Relaxed point defects in Sc8CN3 (R-3m)

Each is one defect in a periodic cell, named by the atoms that it adds and removes. Nearby atoms may have rearranged, and its site needn't be the most stable one. Unless it was free, the lattice is the bulk crystal's, which may come from another functional.

One interstitial O atom (C6N18OSc48), relaxed in r2SCAN with the lattice free:
73
Lattice="0.0001 11.2301 -0.005 -9.7245 5.615 -0.0005 -3.2437 -1.8765 10.7142" pbc="T T T"
N -1.631 2.777 0.042
N -6.486 5.58 0.028
C -3.249 5.585 0.03
N -0.012 5.58 0.026
N -8.11 8.39 0.02
N -4.869 8.392 0.018
N -1.628 8.392 0.016
C -6.492 11.197 0.017
N -3.249 11.204 0.027
C -0.005 11.197 0.015
N -8.112 14.005 0.017
N -4.868 14.007 0.037
Sc -8.092 4.643 1.248
Sc -6.483 7.444 1.237
Sc -9.713 7.455 1.247
Sc -3.248 7.485 1.242
Sc -8.13 10.258 1.246
Sc -4.856 10.268 1.246
Sc -1.641 10.268 1.246
Sc -9.738 13.06 1.234
Sc -6.509 13.07 1.244
Sc -3.249 1.896 1.283
Sc -4.825 4.616 1.289
Sc -1.673 4.617 1.288
O -3.249 3.709 2.697
Sc -4.826 2.802 4.106
Sc -1.674 2.802 4.105
Sc -3.25 5.522 4.111
Sc -6.51 5.578 4.146
Sc -8.131 8.391 4.145
Sc -4.858 8.38 4.143
Sc -1.642 8.381 4.143
Sc -9.714 11.194 4.144
Sc -3.25 11.163 4.147
Sc -8.093 14.006 4.142
Sc -9.74 5.589 4.157
Sc -6.485 11.203 4.154
C -3.25 1.833 5.364
N -8.113 4.643 5.373
N -4.868 4.641 5.352
N -1.631 4.642 5.352
N -3.25 7.444 5.362
N -9.737 7.453 5.365
C -6.493 7.452 5.373
N -8.111 10.258 5.371
N -4.871 10.257 5.372
N -1.629 10.257 5.371
C -9.731 13.067 5.372
N -6.487 13.068 5.363
Sc -4.878 0.906 6.59
Sc -9.733 3.718 6.6
Sc -6.478 3.704 6.573
Sc -3.249 3.716 6.598
Sc -11.346 6.521 6.589
Sc -8.124 6.512 6.599
Sc -4.852 6.501 6.583
Sc -9.744 9.318 6.573
Sc -6.491 9.334 6.597
Sc -3.25 9.315 6.586
Sc -11.37 12.118 6.582
Sc -8.1 12.128 6.597
Sc -6.493 1.825 9.51
Sc -3.264 1.838 9.535
Sc -11.343 4.645 9.508
Sc -8.121 4.636 9.519
Sc -4.864 4.636 9.518
Sc -9.734 7.438 9.508
Sc -3.251 7.438 9.506
Sc -6.492 7.457 9.517
Sc -11.367 10.259 9.505
Sc -8.097 10.269 9.521
Sc -4.89 10.27 9.52
Sc -9.723 13.069 9.53
